Relaxed crystal structures

CsBSe2 (R-3c), relaxed in HSE06:
{"group": "R-3c", "cell": {"a": 17.292, "c": 10.07}, "sites": [["Cs", "18e", 0.4482, 0, 0.25], ["B", "18e", 0.1106, 0, 0.25], ["Se", "18e", 0.2209, 0, 0.25], ["Se", "18e", 0.884, 0, 0.25]]}

Na3La(BO3)2 (P21/c), relaxed in HSE06:
{"group": "P2_1/n", "cell": {"a": 6.722, "b": 8.933, "c": 10.353, "beta": 88.41}, "sites": [["La", "4e", 0.3354, 0.1106, 0.1463], ["Na", "4e", 0.3162, 0.5791, 0.9074], ["Na", "4e", -0.0153, 0.8051, 0.1013], ["Na", "4e", 0.5389, 0.7452, 0.1688], ["B", "4e", 0.2537, 0.4343, 0.1242], ["B", "4e", 0.2254, 0.9082, 0.8583], ["O", "4e", 0.2372, 0.3633, 0.2436], ["O", "4e", 0.3255, 0.3523, 0.0201], ["O", "4e", 0.2096, 0.5836, 0.1166], ["O", "4e", 0.334, 1.0226, 0.9136], ["O", "4e", 0.33, 0.7961, 0.794], ["O", "4e", 0.0228, 0.9068, 0.8657]]}

Na2LaAg(BO3)2 (P21/c), relaxed in HSE06:
{"group": "P2_1/n", "cell": {"a": 6.722, "b": 8.714, "c": 10.624, "beta": 87.5}, "sites": [["La", "4e", 0.3301, 0.1131, 0.1439], ["Ag", "4e", 0.2788, 0.5793, 0.8953], ["Na", "4e", 0.9795, 0.7983, 0.1], ["Na", "4e", 0.5359, 0.7354, 0.165], ["B", "4e", 0.239, 0.4432, 0.1219], ["B", "4e", 0.2251, 0.9118, 0.8601], ["O", "4e", 0.2282, 0.366, 0.2356], ["O", "4e", 0.2753, 0.3608, 0.0118], ["O", "4e", 0.2185, 0.5991, 0.1232], ["O", "4e", 0.339, 0.0222, 0.9166], ["O", "4e", 0.3291, 0.7938, 0.7959], ["O", "4e", 0.0234, 0.9152, 0.866]]}

Na3LaB2S6 (P21/c), relaxed in HSE06:
{"group": "P2_1/n", "cell": {"a": 8.319, "b": 10.87, "c": 12.371, "beta": 80.32}, "sites": [["La", "4e", 0.3307, 0.1241, 0.1616], ["Na", "4e", 0.3938, 0.5288, 0.882], ["Na", "4e", 1.0128, 0.8288, 0.0668], ["Na", "4e", 0.5882, 0.7831, 0.1889], ["B", "4e", 0.2446, 0.4259, 0.1224], ["B", "4e", 0.2471, 0.8901, 0.8501], ["S", "4e", 0.2255, 0.3659, 0.2623], ["S", "4e", 0.2568, 0.3157, 0.0112], ["S", "4e", 0.2682, 0.5891, 0.1008], ["S", "4e", 0.3538, -0.0118, 0.9333], ["S", "4e", 0.3662, 0.7625, 0.7833], ["S", "4e", 0.0388, 0.9242, 0.8354]]}

NaLiBa2B2S6 (P21/c), relaxed in HSE06:
{"group": "P2_1/n", "cell": {"a": 8.1, "b": 11.602, "c": 12.755, "beta": 77.77}, "sites": [["Ba", "4e", 0.3656, 0.1072, 0.1479], ["Na", "4e", 0.2124, 0.5237, 0.8993], ["Ba", "4e", 0.027, 0.8135, 0.0882], ["Li", "4e", 0.5691, 0.7285, 0.1923], ["B", "4e", 0.1924, 0.3988, 0.129], ["B", "4e", 0.1928, 0.9062, 0.8405], ["S", "4e", 0.1908, 0.3389, 0.263], ["S", "4e", 0.26, 0.3089, 0.0103], ["S", "4e", 0.121, 0.5461, 0.1171], ["S", "4e", 0.2617, 0.9998, 0.9377], ["S", "4e", 0.2771, 0.7607, 0.8174], ["S", "4e", 0.0338, 0.9594, 0.7721]]}

NaLaAg2(BO3)2 (P21/c), relaxed in HSE06:
{"group": "P2_1/n", "cell": {"a": 6.682, "b": 8.61, "c": 11.039, "beta": 85.73}, "sites": [["La", "4e", 0.3252, 0.1089, 0.1436], ["Ag", "4e", 0.277, 0.5878, 0.8985], ["Ag", "4e", 1.0132, 0.788, 0.0847], ["Na", "4e", 0.5572, 0.7299, 0.1659], ["B", "4e", 0.228, 0.4476, 0.1195], ["B", "4e", 0.2282, 0.9287, 0.8627], ["O", "4e", 0.1927, 0.3631, 0.2241], ["O", "4e", 0.2615, 0.3719, 0.0095], ["O", "4e", 0.2401, 0.6061, 0.1303], ["O", "4e", 0.3455, 0.029, 0.9236], ["O", "4e", 0.3262, 0.8029, 0.8043], ["O", "4e", 0.0275, 0.9524, 0.855]]}

LiBa2AgB2S6 (P21/c), relaxed in HSE06:
{"group": "P2_1/n", "cell": {"a": 7.95, "b": 11.853, "c": 12.592, "beta": 75.73}, "sites": [["Ba", "4e", 0.3649, 0.0964, 0.1553], ["Ag", "4e", 0.194, 0.5229, 0.8942], ["Ba", "4e", 0.0333, 0.8077, 0.0842], ["Li", "4e", 0.5774, 0.715, 0.1855], ["B", "4e", 0.197, 0.3833, 0.1269], ["B", "4e", 0.1962, 0.9165, 0.8361], ["S", "4e", 0.1837, 0.332, 0.2665], ["S", "4e", 0.2685, 0.2878, 0.0129], ["S", "4e", 0.1326, 0.5284, 0.1039], ["S", "4e", 0.2529, 1.0047, 0.9401], ["S", "4e", 0.2746, 0.7719, 0.8172], ["S", "4e", 0.0497, 0.9746, 0.7588]]}

LiSr2AgB2S6 (P21/c), relaxed in r2SCAN:
{"group": "P2_1/n", "cell": {"a": 7.648, "b": 11.466, "c": 12.303, "beta": 76.58}, "sites": [["Sr", "4e", 0.3622, 0.1002, 0.1575], ["Ag", "4e", 0.1932, 0.5402, 0.8916], ["Sr", "4e", 0.03, 0.817, 0.0884], ["Li", "4e", 0.582, 0.7203, 0.1774], ["B", "4e", 0.1942, 0.3883, 0.131], ["B", "4e", 0.1991, 0.9088, 0.8362], ["S", "4e", 0.1849, 0.3369, 0.2738], ["S", "4e", 0.255, 0.2844, 0.0178], ["S", "4e", 0.1341, 0.5394, 0.1064], ["S", "4e", 0.2601, 0.0003, 0.9425], ["S", "4e", 0.2902, 0.7613, 0.8133], ["S", "4e", 0.0429, 0.9687, 0.7593]]}

NaLi2Ba4AgB4S12 (P21), relaxed in r2SCAN:
{"group": "P2_1", "cell": {"a": 8.022, "b": 11.711, "c": 12.628, "beta": 76.3}, "sites": [["Ba", "2a", 0.1165, 0.102, 0.9022], ["Ba", "2a", 0.7889, 0.8085, 0.8325], ["Ba", "2a", 0.3859, 0.8923, 0.6033], ["Ba", "2a", 0.7215, 0.1868, 0.6598], ["Ag", "2a", 0.9463, 0.523, 0.6434], ["Na", "2a", 0.5512, 0.4732, 0.8517], ["Li", "2a", 0.3232, 0.7219, 0.9395], ["Li", "2a", 0.1734, 0.2748, 0.5648], ["B", "2a", 0.9505, 0.3914, 0.8759], ["B", "2a", 0.9478, 0.911, 0.5843], ["B", "2a", 0.5628, 0.6032, 0.6199], ["B", "2a", 0.5601, 0.0887, 0.9095], ["S", "2a", 0.9358, 0.3378, 0.0153], ["S", "2a", 0.0118, 0.2934, 0.7621], ["S", "2a", 0.8977, 0.5398, 0.852], ["S", "2a", 0.011, 0.0037, 0.6843], ["S", "2a", 0.0214, 0.7628, 0.5705], ["S", "2a", 0.798, 0.9665, 0.5079], ["S", "2a", 0.5628, 0.6619, 0.4846], ["S", "2a", 0.4926, 0.691, 0.7414], ["S", "2a", 0.6401, 0.4571, 0.6307], ["S", "2a", 0.493, 0.9948, 0.8116], ["S", "2a", 0.4745, 0.2339, 0.9314], ["S", "2a", 0.7162, 0.0346, 0.9796]]}

NaLi2Ba4AgB4S12 (Pc), relaxed in HSE06:
{"group": "Pn", "cell": {"a": 8.031, "b": 11.714, "c": 12.658, "beta": 76.51}, "sites": [["Ba", "2a", 0.365, 0.8504, 0.152], ["Ba", "2a", 0.0329, 0.5596, 0.0865], ["Ba", "2a", 0.6359, 0.6451, 0.8502], ["Ba", "2a", 0.9692, 0.9374, 0.9135], ["Ag", "2a", 0.2023, 0.2769, 0.897], ["Na", "2a", 0.8048, 0.2255, 0.1035], ["Li", "2a", 0.5734, 0.4734, 0.1899], ["Li", "2a", 0.425, 0.0304, 0.815], ["B", "2a", 0.2014, 0.1405, 0.1273], ["B", "2a", 0.193, 0.6602, 0.8398], ["B", "2a", 0.8132, 0.3566, 0.8716], ["B", "2a", 0.8043, 0.8371, 0.1643], ["S", "2a", 0.1855, 0.0865, 0.2658], ["S", "2a", 0.2618, 0.0431, 0.0134], ["S", "2a", 0.1513, 0.2893, 0.105], ["S", "2a", 0.2586, 0.752, 0.9389], ["S", "2a", 0.2794, 0.5164, 0.8162], ["S", "2a", 0.0358, 0.7136, 0.7702], ["S", "2a", 0.8123, 0.414, 0.7364], ["S", "2a", 0.7409, 0.4459, 0.9908], ["S", "2a", 0.8929, 0.212, 0.8838], ["S", "2a", 0.7434, 0.746, 0.0631], ["S", "2a", 0.7284, 0.9841, 0.1809], ["S", "2a", 0.9512, 0.7798, 0.241]]}

KNaLaAg(BO3)2 (P21/c), relaxed in r2SCAN:
{"group": "P2_1/n", "cell": {"a": 6.8, "b": 9, "c": 10.763, "beta": 85.2}, "sites": [["La", "4e", 0.3275, 0.1096, 0.1446], ["Ag", "4e", 0.3148, 0.5778, 0.9033], ["K", "4e", 1.0012, 0.7953, 0.0881], ["Na", "4e", 0.5478, 0.74, 0.1687], ["B", "4e", 0.2555, 0.4345, 0.1269], ["B", "4e", 0.2281, 0.9087, 0.8589], ["O", "4e", 0.2237, 0.3588, 0.2386], ["O", "4e", 0.2954, 0.3555, 0.0166], ["O", "4e", 0.2503, 0.5863, 0.1287], ["O", "4e", 0.3328, 0.0143, 0.921], ["O", "4e", 0.3383, 0.7905, 0.8041], ["O", "4e", 0.0294, 0.9146, 0.8521]]}

K2LaAg(BO3)2 (P21/c), relaxed in r2SCAN:
{"group": "P2_1/n", "cell": {"a": 6.851, "b": 9.113, "c": 11.306, "beta": 87.23}, "sites": [["La", "4e", 0.331, 0.1175, 0.142], ["Ag", "4e", 0.2883, 0.5777, 0.9248], ["K", "4e", -0.016, 0.807, 0.1026], ["K", "4e", 0.547, 0.7374, 0.1613], ["B", "4e", 0.2432, 0.4399, 0.138], ["B", "4e", 0.2207, 0.8923, 0.8776], ["O", "4e", 0.2477, 0.3626, 0.242], ["O", "4e", 0.2809, 0.3687, 0.0304], ["O", "4e", 0.2063, 0.5873, 0.1432], ["O", "4e", 0.328, -0.0013, 0.9336], ["O", "4e", 0.3315, 0.7768, 0.8251], ["O", "4e", 0.0226, 0.8968, 0.8715]]}

NaBa2Ag(BO3)2 (P21/c), relaxed in r2SCAN:
{"group": "P2_1/n", "cell": {"a": 7.285, "b": 9.038, "c": 11.085, "beta": 85.98}, "sites": [["Ba", "4e", 0.3397, 0.1093, 0.1349], ["Ag", "4e", 0.2999, 0.583, 0.8964], ["Ba", "4e", -0.0087, 0.7922, 0.096], ["Na", "4e", 0.5188, 0.7386, 0.1861], ["B", "4e", 0.2621, 0.4506, 0.1176], ["B", "4e", 0.2249, 0.9118, 0.855], ["O", "4e", 0.2502, 0.3697, 0.2234], ["O", "4e", 0.2741, 0.3787, 0.0044], ["O", "4e", 0.2593, 0.6028, 0.1217], ["O", "4e", 0.3245, 0.0277, 0.8985], ["O", "4e", 0.3185, 0.7903, 0.8004], ["O", "4e", 0.036, 0.9101, 0.8676]]}

KNaLaAg(BO3)2 (P21/c), relaxed in HSE06:
{"group": "P2_1/n", "cell": {"a": 6.843, "b": 9.353, "c": 10.671, "beta": 85.4}, "sites": [["La", "4e", 0.3305, 0.0947, 0.1493], ["Ag", "4e", 0.3186, 0.6264, 0.9348], ["K", "4e", -0.0081, 0.7974, 0.0903], ["Na", "4e", 0.5611, 0.734, 0.1706], ["B", "4e", 0.252, 0.4044, 0.1306], ["B", "4e", 0.2254, 0.915, 0.858], ["O", "4e", 0.2202, 0.3438, 0.2488], ["O", "4e", 0.31, 0.3194, 0.0298], ["O", "4e", 0.2281, 0.5502, 0.1207], ["O", "4e", 0.3296, 0.0132, 0.9235], ["O", "4e", 0.3358, 0.8029, 0.8008], ["O", "4e", 0.029, 0.9224, 0.8483]]}

Na2LaAg(BO3)2 (P21/c), relaxed in HSE06:
{"group": "P2_1/n", "cell": {"a": 6.787, "b": 9.438, "c": 10.211, "beta": 87.07}, "sites": [["La", "4e", 0.3294, 0.0923, 0.1499], ["Ag", "4e", 0.2778, 0.6389, 0.9394], ["Na", "4e", -0.041, 0.8216, 0.1097], ["Na", "4e", 0.5501, 0.7322, 0.1679], ["B", "4e", 0.2503, 0.3931, 0.1284], ["B", "4e", 0.2275, 0.9164, 0.8558], ["O", "4e", 0.2423, 0.3374, 0.2547], ["O", "4e", 0.2791, 0.3056, 0.0234], ["O", "4e", 0.2292, 0.5382, 0.118], ["O", "4e", 0.3399, 0.0216, 0.9092], ["O", "4e", 0.3314, 0.8008, 0.7989], ["O", "4e", 0.0282, 0.9233, 0.8562]]}

Na2LaAg(BO3)2 (P21/c), relaxed in HSE06:
{"group": "P2_1/n", "cell": {"a": 6.793, "b": 9.014, "c": 10.24, "beta": 87.23}, "sites": [["La", "4e", 0.3462, 0.108, 0.1413], ["Na", "4e", 0.1881, 0.5573, 0.8961], ["Na", "4e", 0.9597, 0.8215, 0.1155], ["Ag", "4e", 0.5023, 0.7169, 0.1466], ["B", "4e", 0.2279, 0.4191, 0.1273], ["B", "4e", 0.2194, 0.8918, 0.8651], ["O", "4e", 0.2505, 0.3553, 0.2498], ["O", "4e", 0.2797, 0.3383, 0.0167], ["O", "4e", 0.1449, 0.557, 0.1214], ["O", "4e", 0.3245, 0.0085, 0.9186], ["O", "4e", 0.3279, 0.7744, 0.8158], ["O", "4e", 0.019, 0.9004, 0.8614]]}
